Relaxed structures: Pmc21 ScAlN2(110) [wurtzite (10-10)] on Pnma SrY2O4(001)

2 cells of ScAlN2(110) on 2 of SrY2O4(001), with [1-10] along [010]; the film is strained by +1.7% and +0.3% in the plane and −0.9% along its normal. The learned potential PET-MAD placed the film on the substrate, for up to three pairs of terminations. DFT then relaxed up to 6 Å on each side of the interface, with the rest of the substrate held and the rest of the film rigid, and the same atoms of each slab alone.

The interface (28 Al, 56 N, 64 O, 28 Sc, 16 Sr and 32 Y atoms), relaxed in r2SCAN+rVV10:
224
Lattice="6.8076 0 0 0 10.0304 0 0 0 56" pbc="T T F"
O 0.852 9.714 6.759
O 4.256 9.714 6.759
O 2.553 2.806 7.346
O 5.957 2.806 7.346
Sr 0.849 7.52 7.513
Sr 4.253 7.52 7.513
Y 2.554 0.623 7.687
Y 5.958 0.623 7.687
Y 0.851 3.994 7.898
Y 4.255 3.994 7.898
O 2.548 5.667 7.994
O 5.952 5.667 7.994
O 2.552 8.536 9.016
O 5.956 8.536 9.016
O 0.85 1.187 9.381
O 4.254 1.187 9.381
O 0.85 4.256 10.044
O 4.254 4.256 10.044
Y 2.552 5.8 10.441
Y 5.956 5.8 10.441
Y 0.851 9.237 10.451
Y 4.255 9.237 10.451
Sr 2.552 2.4 10.833
Sr 5.956 2.4 10.833
O 0.849 7.079 11.244
O 4.253 7.079 11.244
O 2.553 9.882 11.685
O 5.957 9.882 11.685
O 2.553 4.866 12.483
O 5.957 4.866 12.483
O 0.851 2.122 12.969
O 4.255 2.122 12.969
Sr 2.553 7.5 13.273
Sr 5.957 7.5 13.273
Y 2.553 0.778 13.727
Y 5.957 0.778 13.727
Y 0.851 4.243 13.742
Y 4.255 4.243 13.742
O 0.851 9.28 14.134
O 4.255 9.28 14.134
O 0.851 6.284 14.824
O 4.255 6.284 14.824
O 2.553 3.746 15.289
O 5.957 3.746 15.289
O 2.553 0.751 15.979
O 5.957 0.751 15.979
Y 2.553 5.788 16.371
Y 5.957 5.788 16.371
Y 0.851 9.252 16.385
Y 4.255 9.252 16.385
Sr 0.851 2.53 16.839
Sr 4.255 2.53 16.839
O 2.553 7.908 17.144
O 5.957 7.908 17.144
O 0.851 5.164 17.63
O 4.255 5.164 17.63
O 0.851 0.149 18.427
O 4.255 0.149 18.427
O 2.553 2.893 18.913
O 5.957 2.893 18.913
Sr 0.851 7.545 19.218
Sr 4.255 7.545 19.218
Y 2.553 0.772 19.686
Y 5.957 0.772 19.686
Y 0.851 4.237 19.671
Y 4.255 4.237 19.671
O 2.553 5.766 20.078
O 5.957 5.766 20.078
O 2.553 8.762 20.768
O 5.957 8.762 20.768
O 0.851 1.269 21.233
O 4.255 1.269 21.233
O 0.851 4.264 21.923
O 4.255 4.264 21.923
Y 2.553 5.794 22.33
Y 5.957 5.794 22.33
Y 0.851 9.258 22.315
Y 4.255 9.258 22.315
Sr 2.553 2.485 22.784
Sr 5.957 2.485 22.784
O 0.851 7.137 23.088
O 4.255 7.137 23.088
O 2.553 9.882 23.574
O 5.957 9.882 23.574
O 2.551 4.713 24.262
O 5.965 4.723 24.258
O 4.267 2.046 24.758
O 0.822 2.059 24.787
Sr 2.572 7.581 25.248
Sr 5.965 7.589 25.241
Y 2.545 0.804 25.514
Y 4.266 4.149 25.469
Y 0.851 4.171 25.482
Y 5.934 0.828 25.741
O 0.889 9.468 26.162
O 4.192 9.493 26.19
O 4.281 6.12 26.453
O 0.873 6.156 26.459
O 2.564 3.533 27.072
O 5.92 3.623 27.059
Y 2.614 5.775 27.953
Y 5.974 5.758 28.009
O 5.939 7.871 28.043
O 2.601 7.9 28.064
O 5.9 0.779 28.211
Y 0.852 9.063 28.397
Y 4.303 9.122 28.523
Sr 0.764 2.666 28.704
Sr 4.225 2.64 28.759
O 2.32 0.715 29.104
O 0.926 5.1 29.152
O 4.264 5.297 29.347
N 4.76 8.568 30.928
N 1.185 8.453 31.027
Sc 1.457 0.508 31.092
N 4.884 3.272 31.121
Sc 1.187 5.144 31.086
Al 4.646 5.133 31.1
N 1.237 3.055 31.266
Al 4.749 0.205 31.613
N 6.201 5.945 31.802
Al 6.357 7.857 31.81
Sc 3.006 7.831 31.885
N 6.372 0.853 32.027
Al 6.369 2.729 32.094
Sc 3.131 2.897 32.13
N 3.04 5.641 32.057
N 3.132 0.76 32.238
N 6.338 8.182 33.846
N 6.322 3.266 33.948
Sc 6.355 5.437 33.857
N 3.162 8.376 33.939
Sc 6.465 0.285 33.99
Al 3.059 5.291 33.972
Al 3.069 0.231 34.053
N 3.189 3.42 34.09
N 4.661 0.865 34.818
N 4.614 5.911 34.81
Al 4.705 7.786 34.845
Al 4.734 2.773 34.901
Sc 1.389 2.897 34.903
N 1.412 5.707 34.918
Sc 1.404 7.841 34.884
N 1.462 0.703 34.966
Al 1.423 0.256 36.827
Sc 4.739 0.343 36.785
N 4.698 3.2 36.766
Al 1.423 5.272 36.827
Sc 4.739 5.359 36.785
N 4.698 8.215 36.766
N 1.52 3.383 36.888
N 1.52 8.399 36.888
N 2.971 0.891 37.679
Al 3.074 2.771 37.741
N 2.971 5.906 37.679
Al 3.074 7.786 37.741
N 6.596 0.676 37.801
Sc 6.558 2.848 37.781
N 6.596 5.692 37.801
Sc 6.558 7.863 37.781
N 3.066 3.2 39.635
N 3.066 8.215 39.635
Sc 3.107 0.343 39.654
Al 6.599 0.256 39.696
Al 6.599 5.272 39.696
Sc 3.107 5.359 39.654
N 6.696 3.383 39.757
N 6.696 8.399 39.757
N 1.339 0.891 40.548
N 1.339 5.906 40.548
Al 1.442 2.771 40.609
Sc 4.926 2.848 40.649
Al 1.442 7.786 40.609
Sc 4.926 7.863 40.649
N 4.964 0.676 40.67
N 4.964 5.692 40.67
Sc 1.475 0.343 42.523
N 1.434 3.2 42.503
Sc 1.475 5.359 42.523
N 1.434 8.215 42.503
Al 4.967 0.256 42.565
N 5.064 3.383 42.625
Al 4.967 5.272 42.565
N 5.064 8.399 42.625
N 6.515 0.891 43.417
N 6.515 5.906 43.417
N 3.333 0.676 43.539
Sc 3.294 2.848 43.518
Al 6.617 2.771 43.478
N 3.333 5.692 43.539
Al 6.617 7.786 43.478
Sc 3.294 7.863 43.518
Al 3.314 0.271 45.43
Sc 6.625 0.355 45.401
N 6.585 3.203 45.36
Al 3.314 5.287 45.43
Sc 6.625 5.37 45.401
N 6.585 8.218 45.36
N 3.402 3.391 45.506
N 3.402 8.406 45.506
N 4.853 0.888 46.296
Al 4.975 2.759 46.306
Sc 1.606 2.858 46.344
N 4.853 5.903 46.296
Al 4.975 7.774 46.306
Sc 1.606 7.873 46.344
N 1.691 0.71 46.368
N 1.691 5.725 46.368
N 4.984 3.196 48.219
N 4.984 8.212 48.219
Al 1.665 0.321 48.321
Sc 4.965 0.357 48.315
Al 1.665 5.336 48.321
Sc 4.965 5.372 48.315
N 1.72 3.429 48.366
N 1.72 8.444 48.366
Al 3.31 2.66 48.806
Al 3.31 7.676 48.806
N 0.025 0.83 49.084
N 0.025 5.845 49.084
N 3.206 0.924 49.163
N 3.206 5.939 49.163
Sc 6.779 2.797 49.267
Sc 6.779 7.812 49.267

The strained slab of Pmc21 ScAlN2(110) [wurtzite (10-10)] alone (28 Al, 56 N and 28 Sc atoms), relaxed in r2SCAN+rVV10:
112
Lattice="6.8076 0 0 0 10.0304 0 0 0 32" pbc="T T F"
Sc 1.249 0.287 6.888
Sc 1.249 5.303 6.888
N 4.82 3.436 7.002
N 4.82 8.451 7.002
N 1.187 3.349 7.089
N 1.187 8.364 7.089
Al 4.716 0.159 7.347
Al 4.716 5.174 7.347
N 6.312 0.926 7.782
Al 6.36 2.826 7.839
Sc 3.055 2.872 7.84
N 6.312 5.941 7.783
Al 6.36 7.841 7.839
Sc 3.056 7.887 7.84
N 3.042 0.705 7.933
N 3.042 5.72 7.934
Al 3.054 0.253 9.844
Sc 6.428 0.353 9.799
N 6.337 3.224 9.79
Al 3.054 5.268 9.844
Sc 6.428 5.368 9.799
N 6.337 8.239 9.79
N 3.175 3.396 9.86
N 3.175 8.411 9.86
N 4.629 0.883 10.647
N 4.629 5.898 10.647
Al 4.715 2.779 10.721
Sc 1.405 2.867 10.744
Al 4.715 7.794 10.721
Sc 1.405 7.882 10.744
N 1.444 0.701 10.793
N 1.444 5.716 10.793
Sc 4.732 0.348 12.633
N 4.691 3.204 12.613
Sc 4.732 5.363 12.633
N 4.691 8.22 12.613
Al 1.416 0.261 12.675
N 1.513 3.388 12.735
Al 1.416 5.276 12.675
N 1.513 8.403 12.735
N 2.964 0.896 13.527
N 2.964 5.911 13.527
N 6.589 0.681 13.649
Al 3.066 2.775 13.588
Sc 6.551 2.852 13.628
N 6.589 5.696 13.649
Al 3.066 7.79 13.588
Sc 6.551 7.867 13.628
Sc 3.1 0.348 15.502
Al 6.591 0.261 15.543
N 3.059 3.204 15.482
Al 6.591 5.276 15.543
Sc 3.1 5.363 15.502
N 3.059 8.22 15.482
N 6.689 3.388 15.604
N 6.689 8.403 15.604
N 1.332 0.896 16.396
N 1.332 5.911 16.396
N 4.957 0.681 16.517
Al 1.434 2.775 16.457
Sc 4.919 2.852 16.497
N 4.957 5.696 16.517
Al 1.434 7.79 16.457
Sc 4.919 7.867 16.497
Sc 1.468 0.348 18.37
Al 4.96 0.261 18.412
N 1.427 3.204 18.351
Al 4.96 5.276 18.412
Sc 1.468 5.363 18.37
N 1.427 8.22 18.351
N 5.057 3.388 18.473
N 5.057 8.403 18.473
N 6.508 0.896 19.264
Al 6.61 2.775 19.326
N 6.508 5.911 19.264
Al 6.61 7.79 19.326
N 3.325 0.681 19.386
Sc 3.287 2.852 19.366
N 3.325 5.696 19.386
Sc 3.287 7.867 19.366
Sc 6.618 0.359 21.249
N 6.577 3.208 21.207
Sc 6.618 5.374 21.249
N 6.577 8.223 21.207
Al 3.307 0.276 21.277
Al 3.307 5.291 21.277
N 3.395 3.396 21.353
N 3.395 8.411 21.353
N 4.845 0.893 22.143
N 4.845 5.908 22.143
N 1.684 0.715 22.215
Al 4.968 2.764 22.153
Sc 1.599 2.863 22.191
N 1.684 5.73 22.215
Al 4.968 7.779 22.153
Sc 1.599 7.878 22.191
N 4.977 3.201 24.066
N 4.977 8.216 24.066
Al 1.657 0.325 24.169
Sc 4.958 0.362 24.163
N 1.712 3.434 24.213
Al 1.657 5.34 24.169
Sc 4.958 5.377 24.163
N 1.712 8.449 24.213
Al 3.303 2.665 24.654
Al 3.303 7.68 24.654
N 0.018 0.834 24.932
N 0.018 5.85 24.932
N 3.199 0.929 25.011
N 3.199 5.944 25.011
Sc 6.772 2.801 25.114
Sc 6.772 7.817 25.114
